Relaxed structures: amorphous Si94Zr6 oxynitride with 90% N

A learned potential made each cell by melting and quenching, and DFT then relaxed it at 0 K.

A cell of the glass, with its volume free (N52O6Si39Zr3), relaxed in r2SCAN+rVV10:
100
Lattice="10.4193 0 0 0 10.4193 0 0 0 10.4193" pbc="T T T"
Si 1.586 0.194 0.127
N 7.891 5.108 0.179
Si 6.608 6.281 0.244
O 10.397 10.251 0.22
Si 9.564 5.375 0.347
N 4.329 8.465 0.353
N 1.365 1.884 0.543
Si 4.63 3.911 0.726
Si 2.794 7.867 0.773
Zr 6.102 9.293 0.786
N 2.849 4.293 0.89
Si 10.26 2.598 1.143
N 6.238 3.139 1.1
N 9.349 6.98 1.104
N 8.317 9.234 1.306
N 2.183 9.46 1.252
N 0.149 4.359 1.379
N 6.553 7.224 1.686
Si 9.67 10.288 1.711
Si 1.698 5.058 1.834
N 2.251 6.74 2.02
O 5.37 0.184 2.077
N 9.642 1.498 2.303
Si 8.075 7.656 2.284
N 4.695 4.15 2.674
Si 6.289 3.424 2.788
Si 1.728 9.248 2.817
N 0.153 9.644 3.076
O 7.621 4.284 3.231
Si 5.589 0.634 3.582
N 1.849 4.847 3.598
N 2.986 8.519 3.696
Si 2.414 6.819 3.767
N 6.32 2.145 3.912
Si 3.589 4.39 3.916
N 8.16 7.893 4.017
Zr 10.373 1.139 4.252
N 6.887 10.263 4.391
N 4.237 0.466 4.618
O 1.86 1.364 4.671
N 1 7.182 4.65
N 10.156 3.179 4.778
Si 7.8 4.848 4.755
O 6.45 5.771 4.8
Si 9.637 7.35 4.78
Si 0.448 4.694 4.875
N 9.363 5.651 4.87
N 3.678 5.935 4.961
Si 3.814 9.262 4.996
Si 6.921 8.79 5.142
Si 7.2 1.321 5.216
N 5.263 8.196 5.155
N 3.534 3.426 5.306
Si 3.285 1.712 5.395
Si 5.292 6.54 5.601
N 8.843 1.168 5.709
N 7.631 3.641 6.014
N 9.919 8.558 5.953
Si 9.196 2.815 6.12
Si 1.194 8.202 6.055
N 2.522 9.363 6.176
Si 2.945 4.827 6.324
N 1.241 4.737 6.431
N 6.331 1.392 6.732
N 7.081 9.023 7.001
N 3.311 1.427 7.105
Si 6.494 3.027 7.254
N 5.956 6.308 7.268
Si 2.289 0.12 7.489
O 0.694 0.357 7.482
N 1.478 7.389 7.479
N 4.958 3.673 7.593
Zr 9.474 9.689 7.593
N 9.841 2.974 7.695
N 3.458 5.635 7.749
Si 6.715 0.202 7.927
Si 0.655 4.157 8.02
Si 6.17 7.856 8.03
N 4.381 8.21 8.141
Si 3.681 2.674 8.275
Si 5.025 5.235 8.315
Si 2.99 7.178 8.262
N 8.256 0.578 8.581
N 2.058 3.367 8.629
N 7.255 3.063 8.749
Si 8.757 2.195 8.813
Si 0.611 7.046 8.919
N 9.784 8.198 9.04
N 0.024 5.427 9.158
N 2.618 10.225 9.174
N 5.681 10.241 9.235
Si 4.175 9.438 9.329
N 7.062 7.653 9.577
N 2.133 7.236 9.778
N 4.044 2.585 9.963
N 5.266 5.33 10.042
Si 2.416 3.037 10.28
Si 8.712 8.093 10.314
N 9.017 2.678 10.411
Si 7.451 3.485 10.395

A cell of the glass, with its volume free (N52O6Si39Zr3), relaxed in r2SCAN+rVV10:
100
Lattice="10.2712 0 0 0 10.2712 0 0 0 10.2712" pbc="T T T"
N 3.978 4.789 0.142
N 3.068 7.36 0.248
N 9.178 4.652 0.336
Si 7.592 3.956 0.368
N 7.179 9.504 0.449
N 6.584 5.295 0.683
N 4.479 10.022 0.688
Si 3.746 1.287 0.758
Zr 7.481 7.321 0.979
O 0.795 8.566 1.063
Si 1.389 2.754 1.28
O 9.505 0.528 1.412
N 7.629 2.654 1.53
Si 1.864 7.409 1.474
N 4.753 2.594 1.616
Si 5.934 9.673 1.553
N 2.228 1.313 1.677
Si 4.067 4.19 1.669
Si 9.932 4.806 1.881
N 5.649 8.001 2.002
Si 9.984 9.314 2.014
O 2.473 3.756 2.131
N 1.059 5.849 2.098
Si 8.97 1.838 2.225
N 0 3.053 2.219
N 8.723 8.243 2.366
Si 6.225 2.399 2.489
N 6.221 0.652 2.784
O 8.647 5.18 2.762
N 3.949 5.501 2.802
Si 4.375 7.221 2.843
N 2.707 7.844 2.933
Si 2.239 5.157 3.194
Si 1.973 0.748 3.321
N 0.635 9.936 3.353
N 6.555 3.635 3.843
N 8.6 1.165 3.91
Si 8.515 7.735 3.971
N 3.383 0.11 4.067
Si 7.81 4.922 4.14
Si 7.07 0.236 4.202
N 7.202 6.521 4.31
N 4.59 7.847 4.45
Si 3.096 8.687 4.397
N 10.039 7.522 4.525
Si 10.022 0.477 4.572
N 1.859 4.532 4.741
N 7.418 8.919 4.704
N 1.18 1.531 4.856
N 4.168 2.698 4.99
Si 6.176 7.716 5.048
Si 4.284 1.024 5.27
Si 5.551 3.687 5.253
N 8.968 4.686 5.402
N 5.933 0.503 5.505
N 4.513 5.039 5.649
Si 3.166 3.966 5.732
Zr 0.373 3.508 5.926
Si 0.218 8.168 5.929
N 2.029 8.852 5.948
N 10.052 9.954 6.16
Si 1.669 0.505 6.283
N 3.326 0.829 6.691
N 6.465 3.462 6.673
N 5.679 7.472 6.656
Si 9.053 5.608 6.903
Si 4.543 6.226 6.852
Si 6.749 0.093 7.016
N 8.083 1.287 7.124
N 9.96 7.079 7.133
N 2.398 3.692 7.293
N 3.023 6.729 7.375
N 0.857 1.502 7.547
Si 9.594 0.672 7.584
Si 2.59 8.326 7.612
N 9.827 4.275 7.735
N 7.593 5.988 7.75
Si 6.886 2.285 7.86
Si 6.597 4.619 7.908
N 7.382 9.031 7.874
Si 6.674 7.489 8.031
N 5.753 1.016 8.11
Si 4.103 0.606 8.218
N 5.077 5.284 8.246
Si 2.011 2.474 8.498
O 1.198 8.573 8.468
N 3.792 9.21 8.46
Si 0.036 7.416 8.804
Zr 2.696 5.419 8.972
O 9.391 0.117 9.077
N 7.146 3.435 9.07
N 3.274 1.627 9.349
Si 0.013 4.531 9.339
N 0.817 6.032 9.416
Si 8.182 9.332 9.427
N 5.671 7.436 9.551
N 8.904 7.809 9.686
N 1.248 3.311 9.857
Si 5.308 5.733 9.934
Si 4.223 8.496 9.997

A cell of the glass, with its volume free (N52O6Si39Zr3), relaxed in r2SCAN+rVV10:
100
Lattice="10.4224 0 0 0 10.4224 0 0 0 10.4224" pbc="T T T"
O 9.403 0.965 0.092
Si 0.709 4.274 0.19
Si 7.521 6.076 0.305
N 4.399 2.336 0.62
Zr 0.71 7.555 0.622
N 2.135 9.107 0.65
N 7.052 1.915 0.77
Si 5.383 8.89 0.813
Si 8.435 8.87 0.756
N 7.773 4.519 0.902
Si 3.634 3.777 1.161
N 1.342 1.358 1.295
Si 3.446 6.526 1.258
Si 8.489 1.225 1.437
N 8.281 7.269 1.401
N 4.562 5.185 1.503
Si 5.585 1.537 1.607
N 5.14 10.31 1.653
N 0.486 3.992 1.927
N 4.784 7.591 1.858
N 1.994 6.368 2.107
N 8.359 10.073 2.076
N 0.175 8.513 2.396
Zr 1.712 9.954 2.385
Si 1.411 2.591 2.453
N 8.97 2.162 2.728
N 2.96 3.36 2.692
Si 5.194 6.137 2.83
Si 9.343 7.457 2.939
Si 0.955 5.378 2.996
Zr 8.491 4.211 3.11
N 9.794 5.903 3.311
N 5.547 1.531 3.396
Si 5.051 10.283 3.35
N 6.656 6.332 3.781
Si 8.103 9.878 3.78
N 3.421 10.069 3.814
N 1.091 1.693 3.964
N 6.393 9.42 3.982
Si 9.708 1.901 4.227
Si 3.196 4.241 4.184
N 8.57 8.267 4.221
N 6.669 3.793 4.281
N 4.435 5.424 4.263
N 1.592 4.822 4.545
Si 6.944 7.873 4.469
Si 5.696 2.517 4.774
N 9.643 3.457 4.848
N 8.874 0.532 4.964
Si 6.028 5.17 5.031
N 3.8 2.925 5.292
Si 2.104 1.845 5.396
Si 3.272 9.721 5.452
N 3.293 8.046 5.739
Si 0.496 4.125 5.768
O 6.356 7.688 5.98
N 2.132 0.34 6.187
N 6.199 2.098 6.419
N 4.774 9.984 6.386
N 1.665 3.054 6.545
Si 4.93 8.252 6.505
Si 9.119 0.301 6.703
N 6.255 4.958 6.768
Si 3.305 3.373 7.103
Si 5.13 0.982 7.237
O 9.646 1.759 7.219
N 10.092 4.576 7.246
N 10.34 9.617 7.191
Si 2.796 7.411 7.258
Si 6.7 3.434 7.557
N 4.5 7.172 7.722
Si 1.439 10.162 7.68
N 1.72 6.196 7.793
O 9.46 7.164 7.779
N 7.996 9.791 7.799
N 3.852 1.976 7.933
N 3.851 4.744 8.002
Si 9.702 3.14 8.147
Si 5.449 5.773 8.166
Si 0.045 5.946 8.188
N 2.34 8.816 8.203
Si 9.368 8.71 8.291
N 8.09 3.27 8.604
N 5.746 0.77 8.828
O 1.306 0.655 9.012
Si 6.914 10.076 9.042
N 5.827 3.486 9.119
Si 2.699 5.436 9.081
Si 4.798 2.173 9.377
N 6.536 6.252 9.416
N 0.22 2.989 9.588
Si 3.007 8.582 9.735
N 0.106 5.713 9.908
O 4.541 8.987 9.851
N 9.63 8.73 9.96
N 2.957 6.863 10.062
Si 0.538 1.426 10.211
Si 7.253 3.356 10.152
N 2.457 4.283 10.379
N 6.932 9.13 10.4
